Relaxed point defects in YAsTe (Pnma)

Each is one defect in a periodic cell, named by the atoms that it adds and removes. Nearby atoms may have rearranged, and its site needn't be the most stable one. Unless it was free, the lattice is the bulk crystal's, which may come from another functional.

Te in place of one As atom (As15Te17Y16, charge -1), relaxed in r2SCAN+rVV10:
48
Lattice="-7.5266 -8.0863 0 7.5266 -8.0863 0 -7.5266 0 9.9008" pbc="T T T"
As -3.037 -11.138 0.405
As -3.025 -7.088 0.394
As 4.469 -7.084 0.407
As -3.04 -3.039 0.397
Te -0.628 -13.17 1.495
Te -0.625 -9.113 1.476
Te -0.637 -5.076 1.462
Te -0.648 -1.03 1.492
Y -5.79 -11.144 1.575
Y 1.733 -11.136 1.59
Y -5.764 -7.131 1.558
Y 1.728 -7.093 1.57
Y -2.101 -15.13 3.423
Y -1.995 -11.108 3.43
Y -2.043 -7.084 3.392
Y -2.037 -3.065 3.383
Te -4.396 -13.138 3.48
Te -4.326 -9.157 3.47
Te 3.149 -9.095 3.483
Te -4.391 -5.065 3.483
Te -6.904 -7.216 4.549
As -6.813 -11.24 4.578
As 0.694 -10.988 4.607
As 0.72 -7.043 4.573
As -8.286 -9.381 5.385
As -0.719 -8.99 5.375
As -0.752 -5.107 5.367
As -8.235 -4.717 5.405
Te -10.622 -7.058 6.42
Te -3.187 -7.06 6.427
Te -3.167 -3.035 6.445
Y -5.478 -13.15 6.537
Te -3.195 -11.078 6.453
Y -5.515 -9.152 6.531
Y -5.551 -5.02 6.484
Y -5.487 -0.98 6.522
Y -1.751 -9.05 8.342
Y -9.256 -4.988 8.317
Te -6.895 -15.14 8.445
Y -9.264 -9.091 8.351
Te -6.907 -7.056 8.423
Y -1.75 -5.048 8.351
Te -6.909 -11.124 8.464
Te -6.892 -2.981 8.458
As -4.483 -13.125 9.517
As -12.009 -9.092 9.513
As -4.501 -9.089 9.52
As -4.5 -5.036 9.506

Te in place of one As atom (As31Te33Y32, charge +1), relaxed in r2SCAN+rVV10:
96
Lattice="7.5266 -8.0863 9.9008 -7.5266 -8.0863 9.9008 7.5266 -8.0863 -9.9008" pbc="T T T"
Te 6.879 -9.092 -8.41
Y 5.381 -7.081 -6.529
As 8.224 -11.171 -5.325
As 6.666 -9.269 -4.508
Te 4.412 -11.118 -3.461
Te 4.397 -7.076 -3.467
Y 9.551 -13.152 -3.373
Y 5.792 -13.148 -1.556
Y 5.779 -9.093 -1.522
Te 8.153 -11.133 -1.446
As 3.038 -13.131 -0.404
As 10.55 -13.141 -0.382
As 3.022 -9.093 -0.38
As 3.022 -5.054 -0.379
As 4.496 -15.166 0.385
As 11.996 -15.166 0.397
As 4.478 -11.121 0.398
As 4.47 -7.081 0.412
Te 6.873 -17.192 1.483
Y 1.763 -15.165 1.512
Te -0.648 -13.153 1.491
Te 6.873 -13.141 1.482
Te -0.65 -9.097 1.467
Te 6.881 -9.099 1.487
Te -0.651 -5.063 1.469
Y 9.236 -15.165 1.573
Y 1.723 -11.119 1.57
Y 9.246 -11.122 1.573
Y 1.72 -7.079 1.576
Y 1.722 -3.039 1.569
Y 5.49 -15.166 3.394
Y -2.056 -11.092 3.361
Y 5.494 -11.113 3.395
Y -2.045 -7.08 3.384
Y 5.483 -7.08 3.4
Y -2.057 -3.068 3.361
Te 3.144 -17.207 3.465
Te 10.617 -17.203 3.488
Te 3.143 -13.123 3.467
Te 10.618 -13.128 3.489
Te 3.114 -9.097 3.485
Te 3.114 -5.061 3.484
As 8.243 -19.211 4.569
Te 0.698 -15.162 4.567
As 8.24 -15.163 4.574
As 0.698 -11.069 4.576
As 8.243 -11.115 4.57
As 0.715 -7.077 4.567
As 6.793 -17.188 5.35
As 6.793 -13.139 5.351
As -0.862 -12.969 5.391
As -0.743 -9.069 5.352
As 6.793 -9.094 5.354
As -0.743 -5.083 5.353
Te 4.406 -19.224 6.435
Te 4.373 -15.162 6.423
Te -3.114 -11.116 6.442
Te 4.406 -11.098 6.434
Te -3.138 -7.075 6.426
Te 4.399 -7.075 6.437
Y 9.542 -21.23 6.514
Y 9.546 -17.179 6.526
Y 9.547 -13.14 6.525
Y 2.023 -9.08 6.529
Y 2.039 -17.248 6.553
Y 2.039 -13.071 6.551
Y 5.786 -17.181 8.335
Y 5.785 -13.141 8.335
Y -1.733 -9.086 8.345
Y 5.791 -21.231 8.351
Te 8.164 -19.207 8.434
Te 0.641 -15.159 8.417
Te 8.157 -15.16 8.427
Y -1.748 -13.142 8.379
Te 8.164 -11.114 8.434
Y 5.79 -9.091 8.351
Te 0.633 -7.072 8.441
Te 0.627 -11.103 8.454
As 3.031 -17.188 9.519
As 3.031 -13.132 9.518
As -4.485 -9.101 9.496
As 3.022 -9.091 9.518
As 4.479 -19.213 10.291
As 4.48 -15.168 10.291
As -3.048 -11.125 10.299
As 4.477 -11.119 10.291
Te -0.646 -13.149 11.387
Y 1.721 -15.166 11.468
Y 1.718 -11.123 11.473
Y -2.032 -11.135 13.296
Te 3.105 -17.179 13.384
Te 3.105 -13.153 13.384
As 0.715 -15.163 14.47
As -0.733 -13.147 15.256
Y 2.015 -17.175 16.415
Te 0.636 -15.16 18.317

One Y vacancy (As32Te32Y31, charge -3), relaxed in r2SCAN+rVV10:
95
Lattice="7.5266 -8.0863 9.9008 -7.5266 -8.0863 9.9008 7.5266 -8.0863 -9.9008" pbc="T T T"
Te 6.852 -9.086 -8.418
Y 5.555 -7.077 -6.517
As 8.26 -11.094 -5.336
As 6.816 -9.087 -4.527
Te 4.381 -11.124 -3.48
Te 4.391 -7.072 -3.473
Y 9.552 -13.129 -3.388
Y 5.761 -13.158 -1.556
Y 5.787 -9.105 -1.569
Te 8.159 -11.121 -1.478
As 3.028 -13.168 -0.359
As 10.582 -13.137 -0.391
As 3.032 -9.106 -0.396
As 3.031 -5.033 -0.396
As 4.456 -15.162 0.408
As 12.037 -15.166 0.398
As 4.488 -11.139 0.369
As 4.484 -7.077 0.379
Te 6.893 -17.187 1.465
Te -0.672 -13.152 1.482
Te 6.894 -13.138 1.467
Te -0.628 -9.107 1.477
Te 6.893 -9.104 1.475
Te -0.626 -5.044 1.478
Y 9.267 -15.164 1.558
Y 1.738 -11.21 1.56
Y 9.274 -11.124 1.554
Y 1.739 -7.077 1.553
Y 1.738 -2.943 1.56
Y 5.438 -15.163 3.349
Y -2.022 -11.136 3.386
Y 5.468 -11.142 3.391
Y -2.026 -7.078 3.379
Y 5.493 -7.077 3.375
Y -2.025 -3.02 3.385
Te 3.108 -17.162 3.471
Te 10.651 -17.175 3.476
Te 3.109 -13.16 3.474
Te 10.65 -13.15 3.476
Te 3.112 -9.103 3.466
Te 3.112 -5.049 3.466
As 8.246 -19.203 4.546
As 0.742 -15.159 4.532
As 8.234 -15.16 4.545
As 8.245 -11.117 4.545
As 0.734 -11.138 4.566
As 0.721 -7.073 4.556
As 6.794 -17.183 5.33
As 6.794 -13.136 5.331
As -0.726 -9.101 5.341
As 6.802 -9.094 5.325
As -0.726 -5.046 5.34
As -0.71 -13.147 5.374
Te 4.411 -19.214 6.438
Te 4.417 -15.158 6.426
Te -3.146 -11.105 6.419
Te 4.411 -11.101 6.436
Te -3.136 -7.073 6.404
Te 4.392 -7.072 6.417
Y 9.544 -21.239 6.527
Y 2.039 -17.167 6.505
Y 9.545 -17.182 6.504
Y 2.04 -13.144 6.508
Y 9.545 -13.133 6.503
Y 2.024 -9.097 6.513
Y 5.816 -21.245 8.344
Y 5.788 -17.186 8.345
Y -1.74 -13.123 8.331
Y 5.788 -13.129 8.344
Y -1.766 -9.07 8.346
Y 5.818 -9.07 8.344
Te 8.159 -19.199 8.421
Te 0.614 -15.159 8.424
Te 8.156 -15.157 8.421
Te 0.631 -11.108 8.425
Te 8.16 -11.119 8.419
Te 0.646 -7.07 8.418
As 3.05 -17.18 9.506
As 3.05 -13.136 9.505
As -4.504 -9.056 9.542
As 3.056 -9.092 9.509
As 4.531 -19.236 10.308
As 4.484 -15.163 10.289
As -3.042 -11.1 10.269
As 4.528 -11.094 10.306
Y 1.728 -15.164 11.446
Te -0.633 -13.134 11.377
Y 1.747 -11.117 11.455
Y -2.06 -11.099 13.292
Te 3.129 -17.187 13.367
Te 3.127 -13.141 13.368
As 0.72 -15.159 14.438
As -0.725 -13.138 15.226
Y 2.015 -17.162 16.426
Te 0.65 -15.158 18.323

As in place of one Te atom (As33Te31Y32, charge -1), relaxed in r2SCAN+rVV10:
96
Lattice="7.5266 -8.0863 9.9008 -7.5266 -8.0863 9.9008 7.5266 -8.0863 -9.9008" pbc="T T T"
Te 6.885 -9.11 -8.436
Y 5.496 -7.079 -6.528
As 8.25 -11.112 -5.343
As 6.797 -9.093 -4.572
Te 4.418 -11.089 -3.467
Te 4.412 -7.074 -3.481
Y 9.554 -13.131 -3.397
Y 5.79 -13.129 -1.568
Y 5.915 -9.01 -1.562
Te 8.178 -11.12 -1.471
As 3.037 -13.131 -0.393
As 10.57 -13.129 -0.394
As 3.072 -9.088 -0.414
As 3.072 -5.056 -0.413
As 4.485 -15.166 0.387
As 12.021 -15.166 0.378
As 4.502 -11.113 0.378
As 4.513 -7.08 0.384
Te 6.888 -17.187 1.473
Te -0.64 -13.134 1.467
Te 6.89 -13.143 1.473
Te -0.64 -9.098 1.463
Te 6.884 -9.107 1.479
Y 1.743 -7.079 1.544
Te -0.637 -5.06 1.464
Y 1.73 -15.165 1.559
Y 9.264 -15.164 1.557
Y 1.743 -11.115 1.557
Y 9.264 -11.113 1.559
Y 1.744 -3.04 1.556
Y 5.492 -15.165 3.386
Y -2.035 -11.117 3.376
Y 5.49 -11.127 3.393
Y -2.037 -7.078 3.368
Y 5.497 -7.079 3.391
Y -2.036 -3.041 3.377
Te 3.116 -17.183 3.481
Te 10.648 -17.187 3.478
Te 3.115 -13.146 3.482
Te 10.649 -13.142 3.477
Te 3.125 -9.096 3.468
Te 3.123 -5.06 3.468
As 0.72 -15.161 4.549
As 0.718 -7.074 4.545
As 8.25 -19.203 4.56
As 8.249 -15.16 4.558
As 0.723 -11.123 4.56
As 8.25 -11.117 4.56
As 6.799 -17.184 5.345
As -0.728 -13.147 5.329
As 6.799 -13.141 5.346
As -0.732 -9.101 5.331
As 6.8 -9.101 5.344
As -0.732 -5.05 5.331
Te 4.381 -19.181 6.432
Te 4.414 -15.16 6.431
Te -3.106 -11.141 6.433
Te 4.381 -11.136 6.433
Te -3.123 -7.072 6.413
Te 4.401 -7.072 6.432
Y 9.562 -21.216 6.506
Y 9.559 -17.174 6.519
Y 9.561 -13.14 6.519
Y 2.027 -9.097 6.504
Y 1.976 -17.099 6.572
Y 1.979 -13.218 6.573
Y 5.791 -21.211 8.332
Y 5.771 -17.176 8.341
Y -1.613 -13.221 8.34
Y 5.775 -13.14 8.339
Y -1.736 -9.101 8.332
Y 5.792 -9.105 8.33
Te 8.164 -19.193 8.421
As 0.673 -15.162 8.381
Te 8.159 -15.157 8.425
Te 0.652 -11.111 8.429
Te 8.166 -11.122 8.421
Te 0.637 -7.07 8.422
As 2.959 -17.114 9.479
As 2.97 -13.189 9.482
As -4.488 -9.097 9.507
As 3.043 -9.099 9.506
As 4.461 -19.195 10.275
As 4.451 -15.162 10.272
As -3.022 -11.133 10.279
As 4.465 -11.134 10.275
Y 1.677 -15.162 11.377
Te -0.644 -13.137 11.383
Y 1.736 -11.128 11.461
Y -2.038 -11.117 13.294
Te 3.111 -17.171 13.356
Te 3.11 -13.157 13.358
As 0.721 -15.16 14.449
As -0.727 -13.137 15.244
Y 2.036 -17.185 16.406
Te 0.64 -15.157 18.314
